Relaxed structures from a DFT study of the Σ5 (310)[001] symmetric tilt grain boundary in fcc Rh

They can include metastable forms and reference structures, such as a clean host or a free molecule. Learned potentials proposed many of the starting structures, and made any amorphous part.

One form of the boundary (Rh38), relaxed in r2SCAN:
{"group": "Pbam", "cell": {"a": 6.009, "b": 23.541, "c": 3.801}, "sites": [["Rh", "2a", 0, 0, 0], ["Rh", "4g", 0.0989, 0.4491, 0], ["Rh", "4g", 0.1028, 0.708, 0], ["Rh", "4g", 0.1978, 0.102, 0], ["Rh", "4g", 0.2011, 0.8464, 0], ["Rh", "4h", 0.0001, 0.3711, 0.5], ["Rh", "4h", 0.0994, 0.1749, 0.5], ["Rh", "4h", 0.1022, 0.9246, 0.5], ["Rh", "4h", 0.1989, 0.5265, 0.5], ["Rh", "4h", 0.2143, 0.2748, 0.5]]}

One form of the boundary (Rh42), relaxed in r2SCAN:
{"group": "Pbam", "cell": {"a": 6.009, "b": 25.947, "c": 3.801}, "sites": [["Rh", "2d", 0, 0.5, 0.5], ["Rh", "4g", 0.0019, 0.1157, 0], ["Rh", "4g", 0.0996, 0.6626, 0], ["Rh", "4g", 0.1007, 0.4306, 0], ["Rh", "4g", 0.1972, 0.7881, 0], ["Rh", "4g", 0.2004, 0.0229, 0], ["Rh", "4h", 0.014, 0.7274, 0.5], ["Rh", "4h", 0.0998, 0.9531, 0.5], ["Rh", "4h", 0.0998, 0.1819, 0.5], ["Rh", "4h", 0.1981, 0.5918, 0.5], ["Rh", "4h", 0.2001, 0.3601, 0.5]]}

One form of the boundary (Rh40), relaxed in r2SCAN:
{"group": "Pnma", "cell": {"a": 6.009, "b": 3.801, "c": 24.744}, "sites": [["Rh", "4c", 0.0471, 0.25, 0.2102], ["Rh", "4c", 0.0475, 0.75, 0.4161], ["Rh", "4c", 0.0508, 0.25, 0.963], ["Rh", "4c", 0.0511, 0.75, 0.6583], ["Rh", "4c", 0.1357, 0.25, 0.7263], ["Rh", "4c", 0.1499, 0.75, 0.1345], ["Rh", "4c", 0.1517, 0.75, 0.8907], ["Rh", "4c", 0.1519, 0.25, 0.4878], ["Rh", "4c", 0.2494, 0.25, 0.0606], ["Rh", "4c", 0.25, 0.25, 0.8215]]}

One form of the boundary (Rh40), relaxed in r2SCAN:
{"group": "Pnma", "cell": {"a": 6.009, "b": 3.801, "c": 24.745}, "sites": [["Rh", "4c", 0.0471, 0.75, 0.7102], ["Rh", "4c", 0.0474, 0.25, 0.9161], ["Rh", "4c", 0.0508, 0.75, 0.463], ["Rh", "4c", 0.0511, 0.25, 0.1583], ["Rh", "4c", 0.1357, 0.75, 0.2263], ["Rh", "4c", 0.1499, 0.25, 0.6345], ["Rh", "4c", 0.1517, 0.25, 0.3907], ["Rh", "4c", 0.1519, 0.75, 0.9878], ["Rh", "4c", 0.2494, 0.75, 0.5606], ["Rh", "4c", 0.25, 0.25, 0.8215]]}

One form of the boundary (Rh82), relaxed in r2SCAN:
82
Lattice="3.8006 6.0093 0 -3.8006 6.0093 0 0 0 25.1809" pbc="T T T"
Rh 0.95 4.107 0.439
Rh 0.95 10.137 0.45
Rh -0.954 2.321 1.062
Rh -0.947 8.335 1.052
Rh -2.851 6.544 1.619
Rh 0.95 6.526 1.66
Rh -0.902 4.732 2.248
Rh 2.802 4.736 2.247
Rh 0.947 8.916 2.807
Rh 0.951 2.93 2.876
Rh -0.947 7.121 3.5
Rh 2.845 7.118 3.508
Rh -2.852 5.293 3.852
Rh 0.949 5.356 4.091
Rh -0.877 3.505 4.684
Rh -1.024 9.515 4.686
Rh 0.949 8.019 5.204
Rh 0.951 1.748 5.269
Rh -1.485 5.616 5.913
Rh 3.386 5.615 5.917
Rh 0.95 5.966 6.632
Rh -0.997 1.923 7.035
Rh -0.903 7.928 7.035
Rh 0.952 9.814 7.429
Rh 0.951 3.573 7.492
Rh -0.943 5.482 8.34
Rh 2.843 5.478 8.34
Rh -2.853 7.285 8.836
Rh 0.953 7.35 8.874
Rh -0.942 3.089 9.395
Rh -0.958 9.093 9.393
Rh -2.85 4.889 10.023
Rh 0.949 4.888 10.022
Rh -0.955 6.711 10.654
Rh 2.857 6.705 10.654
Rh 0.949 2.5 11.234
Rh 0.952 8.518 11.235
Rh -0.946 4.291 11.831
Rh -0.953 10.297 11.834
Rh -2.848 6.087 12.431
Rh 0.948 6.093 12.43
Rh -0.95 1.881 13.04
Rh -0.95 7.912 13.029
Rh 0.947 3.684 13.642
Rh 0.954 9.698 13.653
Rh 2.851 5.474 14.209
Rh -0.95 5.493 14.25
Rh -2.802 7.283 14.837
Rh 0.902 7.287 14.838
Rh -0.947 3.102 15.398
Rh -0.951 9.088 15.466
Rh -2.845 4.901 16.098
Rh 0.947 4.898 16.09
Rh 2.852 6.726 16.442
Rh -0.949 6.663 16.682
Rh 1.024 2.504 17.276
Rh 0.877 8.514 17.275
Rh -0.949 4 17.795
Rh -0.951 10.271 17.86
Rh -3.386 6.404 18.507
Rh 1.485 6.403 18.504
Rh -0.95 6.053 19.223
Rh 0.903 4.09 19.626
Rh 0.997 10.096 19.625
Rh -0.952 2.205 20.019
Rh -0.951 8.446 20.082
Rh -2.843 6.541 20.931
Rh 0.943 6.537 20.93
Rh 2.853 4.733 21.426
Rh -0.953 4.668 21.465
Rh 0.958 2.926 21.983
Rh 0.942 8.93 21.985
Rh -0.949 7.131 22.612
Rh 2.85 7.129 22.613
Rh -2.857 5.313 23.244
Rh 0.955 5.307 23.245
Rh -0.952 3.5 23.825
Rh -0.949 9.519 23.825
Rh 0.953 1.722 24.424
Rh 0.946 7.727 24.421
Rh -0.948 5.926 25.02
Rh 2.848 5.932 25.022

One form of the boundary (Rh122), relaxed in r2SCAN:
122
Lattice="11.4019 0 0 0 6.0093 0 0 0 25.0715" pbc="T T T"
Rh 10.449 2.928 0.349
Rh 2.847 2.929 0.369
Rh 6.652 2.939 0.378
Rh 0.945 1.114 0.977
Rh 4.758 1.133 0.951
Rh 8.544 1.134 0.953
Rh 2.847 5.327 1.588
Rh 10.449 5.33 1.566
Rh 6.652 5.351 1.594
Rh 0.947 3.538 2.144
Rh 4.753 3.53 2.197
Rh 8.548 3.532 2.194
Rh 2.887 1.738 2.749
Rh 10.41 1.743 2.748
Rh 6.65 1.745 2.799
Rh 4.755 5.949 3.337
Rh 8.546 5.951 3.338
Rh 0.944 5.887 3.362
Rh 6.652 4.176 4.015
Rh 2.929 4.1 4.072
Rh 10.374 4.104 4.068
Rh 0.948 2.297 4.365
Rh 4.808 2.276 4.563
Rh 8.492 2.282 4.56
Rh 2.808 0.518 5.159
Rh 10.489 0.521 5.158
Rh 4.925 5.255 5.731
Rh 8.379 5.251 5.733
Rh 0.949 4.772 5.752
Rh 6.654 1.24 6.25
Rh 2.336 2.661 6.401
Rh 10.977 2.657 6.408
Rh 4.834 3.025 6.976
Rh 8.474 3.023 6.978
Rh 2.894 4.969 7.488
Rh 10.415 4.968 7.484
Rh 6.652 4.851 7.562
Rh 0.954 0.76 7.899
Rh 4.764 0.645 8.079
Rh 8.545 0.643 8.075
Rh 6.651 2.459 8.736
Rh 2.882 2.48 8.789
Rh 10.427 2.476 8.79
Rh 0.95 4.324 9.244
Rh 4.738 4.291 9.348
Rh 8.57 4.287 9.35
Rh 2.845 0.086 9.866
Rh 6.655 0.073 9.924
Rh 10.461 0.083 9.86
Rh 0.951 1.903 10.45
Rh 4.753 1.881 10.518
Rh 8.554 1.874 10.509
Rh 2.84 3.698 11.111
Rh 6.655 3.664 11.116
Rh 10.464 3.699 11.113
Rh 0.949 5.502 11.686
Rh 4.748 5.498 11.716
Rh 8.561 5.498 11.712
Rh 2.847 1.279 12.305
Rh 6.651 1.275 12.315
Rh 10.461 1.276 12.307
Rh 0.953 3.082 12.885
Rh 4.75 3.07 12.914
Rh 8.555 3.08 12.904
Rh 2.858 4.876 13.489
Rh 6.644 4.876 13.487
Rh 10.456 4.896 13.512
Rh 0.953 0.68 14.102
Rh 4.75 0.658 14.13
Rh 8.555 0.682 14.124
Rh 2.854 2.478 14.729
Rh 6.649 2.479 14.733
Rh 10.455 2.472 14.679
Rh 0.992 4.266 15.284
Rh 4.751 4.264 15.335
Rh 8.514 4.271 15.285
Rh 2.855 0.059 15.874
Rh 6.647 0.06 15.872
Rh 10.458 0.122 15.897
Rh 4.75 1.834 16.551
Rh 1.028 1.905 16.603
Rh 8.473 1.91 16.608
Rh 10.453 3.712 16.901
Rh 2.909 3.727 17.096
Rh 6.594 3.734 17.099
Rh 0.913 5.489 17.694
Rh 8.594 5.491 17.694
Rh 3.023 0.758 18.269
Rh 6.477 0.754 18.267
Rh 10.452 1.237 18.288
Rh 4.748 4.77 18.786
Rh 9.066 3.349 18.936
Rh 0.425 3.353 18.944
Rh 2.927 2.986 19.514
Rh 6.568 2.985 19.511
Rh 0.987 1.041 20.02
Rh 8.508 1.04 20.024
Rh 4.75 1.159 20.098
Rh 10.448 5.249 20.435
Rh 2.857 5.366 20.611
Rh 6.638 5.364 20.614
Rh 0.975 3.533 21.326
Rh 8.52 3.53 21.324
Rh 4.75 3.551 21.272
Rh 10.452 1.686 21.779
Rh 2.832 1.722 21.886
Rh 6.664 1.718 21.884
Rh 0.941 5.926 22.395
Rh 8.557 5.923 22.402
Rh 4.747 5.936 22.46
Rh 2.848 4.136 23.045
Rh 10.451 4.107 22.986
Rh 6.649 4.128 23.054
Rh 0.938 2.31 23.648
Rh 8.562 2.311 23.647
Rh 4.747 2.345 23.652
Rh 2.841 0.511 24.247
Rh 10.453 0.508 24.222
Rh 6.654 0.512 24.252
Rh 0.941 4.733 24.843
Rh 8.555 4.731 24.84
Rh 4.751 4.734 24.85

The boundary's supercell (Rh152), relaxed in r2SCAN:
152
Lattice="7.6012 6.0093 0 -7.6012 6.0093 0 0 0 23.541" pbc="T T T"
Rh -1.901 2.653 0.345
Rh 1.9 2.653 0.344
Rh -1.901 8.662 0.344
Rh 1.9 8.662 0.344
Rh -0.001 0.866 0.921
Rh -3.801 6.875 0.921
Rh 0 6.876 0.921
Rh 3.8 6.876 0.921
Rh -5.701 5.081 1.493
Rh -1.901 5.081 1.493
Rh 1.9 5.081 1.493
Rh 5.7 5.081 1.493
Rh -3.801 3.276 2.121
Rh 0 3.276 2.121
Rh 3.8 3.276 2.12
Rh 0 9.286 2.121
Rh -5.701 7.473 2.759
Rh -1.901 7.473 2.759
Rh 1.9 7.473 2.759
Rh 5.701 7.473 2.759
Rh -3.801 5.672 3.337
Rh 0 5.672 3.336
Rh 3.8 5.672 3.337
Rh 0 11.682 3.336
Rh -1.901 3.869 3.828
Rh 1.9 3.87 3.829
Rh -1.901 9.878 3.828
Rh 1.9 9.879 3.829
Rh -0.001 2.079 4.646
Rh -3.8 8.088 4.646
Rh -0.001 8.088 4.645
Rh 3.801 8.087 4.645
Rh -5.701 6.189 5.02
Rh -1.9 6.188 5.02
Rh 1.9 6.189 5.021
Rh 5.701 6.187 5.02
Rh -1.901 3.27 6.19
Rh 1.901 3.27 6.19
Rh -1.9 9.279 6.19
Rh 1.901 9.277 6.19
Rh -3.801 5.167 6.612
Rh 0 5.167 6.613
Rh 3.801 5.168 6.613
Rh 0.001 11.177 6.612
Rh -5.7 6.962 7.362
Rh -1.9 6.962 7.361
Rh 1.901 6.961 7.363
Rh 5.701 6.962 7.362
Rh 0 2.759 7.873
Rh -3.8 8.768 7.872
Rh 0.001 8.768 7.872
Rh 3.801 8.768 7.873
Rh -5.7 4.558 8.462
Rh -1.9 4.558 8.463
Rh 1.901 4.558 8.463
Rh 5.702 4.558 8.463
Rh 0 0.362 9.089
Rh -3.8 6.371 9.089
Rh 0 6.371 9.089
Rh 3.801 6.372 9.09
Rh -1.9 2.164 9.714
Rh 1.901 2.164 9.714
Rh -1.9 8.174 9.714
Rh 1.901 8.173 9.714
Rh -3.8 3.958 10.293
Rh 0 3.958 10.293
Rh 3.801 3.958 10.293
Rh 0.001 9.967 10.293
Rh -5.701 5.748 10.867
Rh -1.9 5.748 10.868
Rh 1.901 5.748 10.868
Rh 5.702 5.748 10.868
Rh 0.001 1.547 11.49
Rh -3.8 7.556 11.49
Rh 0.001 7.556 11.49
Rh 3.801 7.557 11.491
Rh -1.9 3.356 12.115
Rh 1.901 3.357 12.115
Rh -1.9 9.366 12.115
Rh 1.901 9.366 12.115
Rh -3.8 5.143 12.691
Rh 0 5.143 12.691
Rh 3.801 5.143 12.691
Rh 0.001 11.152 12.691
Rh -5.7 6.937 13.263
Rh -1.9 6.937 13.263
Rh 1.901 6.937 13.264
Rh 5.701 6.937 13.264
Rh 0 2.733 13.891
Rh -3.8 8.742 13.891
Rh 0 8.742 13.891
Rh 3.801 8.742 13.891
Rh -5.701 4.546 14.53
Rh -1.9 4.545 14.529
Rh 1.901 4.546 14.529
Rh 5.701 4.545 14.53
Rh 0 0.337 15.107
Rh -3.8 6.346 15.107
Rh 0 6.346 15.107
Rh 3.801 6.346 15.108
Rh -1.9 2.14 15.599
Rh 1.901 2.14 15.598
Rh -1.9 8.149 15.599
Rh 1.901 8.149 15.599
Rh -3.801 3.932 16.415
Rh 0.001 3.931 16.415
Rh 3.8 3.931 16.416
Rh 0.001 9.94 16.416
Rh -5.701 5.831 16.791
Rh -1.9 5.83 16.791
Rh 1.9 5.831 16.791
Rh 5.701 5.83 16.791
Rh -1.901 2.741 17.961
Rh 1.9 2.739 17.96
Rh -1.901 8.749 17.961
Rh 1.901 8.749 17.961
Rh -0.001 0.842 18.383
Rh -3.801 6.85 18.384
Rh 0 6.851 18.383
Rh 3.801 6.852 18.383
Rh -5.701 5.056 19.132
Rh -1.901 5.057 19.133
Rh 1.9 5.056 19.132
Rh 5.7 5.056 19.132
Rh -3.801 3.251 19.643
Rh -0.001 3.251 19.643
Rh 3.8 3.251 19.643
Rh 0 9.26 19.643
Rh -5.702 7.46 20.233
Rh -1.901 7.461 20.234
Rh 1.9 7.46 20.233
Rh 5.7 7.461 20.233
Rh -3.801 5.647 20.86
Rh 0 5.647 20.86
Rh 3.8 5.647 20.859
Rh 0 11.657 20.86
Rh -1.901 3.845 21.485
Rh 1.9 3.845 21.484
Rh -1.901 9.855 21.485
Rh 1.9 9.854 21.485
Rh -0.001 2.052 22.064
Rh -3.801 8.061 22.064
Rh 0 8.061 22.064
Rh 3.8 8.061 22.064
Rh -5.702 6.271 22.638
Rh -1.901 6.271 22.638
Rh 1.9 6.271 22.638
Rh 5.701 6.271 22.638
Rh -3.801 4.462 23.261
Rh -0.001 4.462 23.261
Rh 3.8 4.462 23.261
Rh -0.001 10.472 23.261

The cleaved cell (Rh38), relaxed in r2SCAN:
38
Lattice="3.8006 0 0 0 6.0093 0 0 0 36.541" pbc="T T F"
Rh 1.899 3.261 7.126
Rh 3.799 5.032 7.676
Rh 1.899 0.834 8.206
Rh 3.799 2.628 8.747
Rh 1.899 4.472 9.386
Rh 3.799 0.284 10
Rh 1.899 2.057 10.574
Rh 3.799 3.866 11.184
Rh 1.899 5.659 11.771
Rh 3.799 1.46 12.393
Rh 1.899 3.252 12.99
Rh 3.799 5.057 13.573
Rh 1.899 0.852 14.173
Rh 3.799 2.658 14.789
Rh 1.899 4.471 15.408
Rh 3.799 0.26 15.995
Rh 1.899 2.069 16.514
Rh 3.799 3.863 17.259
Rh 1.899 5.768 17.684
Rh 1.899 2.848 18.855
Rh 3.799 0.94 19.237
Rh 1.899 5.164 20.046
Rh 3.799 3.358 20.545
Rh 1.899 1.56 21.12
Rh 3.799 5.758 21.752
Rh 1.899 3.95 22.371
Rh 3.799 2.146 22.963
Rh 1.899 0.345 23.549
Rh 3.799 4.561 24.148
Rh 1.899 2.752 24.769
Rh 3.799 0.959 25.355
Rh 1.899 5.161 25.966
Rh 3.799 3.388 26.54
Rh 1.899 1.567 27.154
Rh 3.799 5.734 27.793
Rh 1.899 3.939 28.333
Rh 3.799 2.128 28.865
Rh 1.899 0.36 29.415
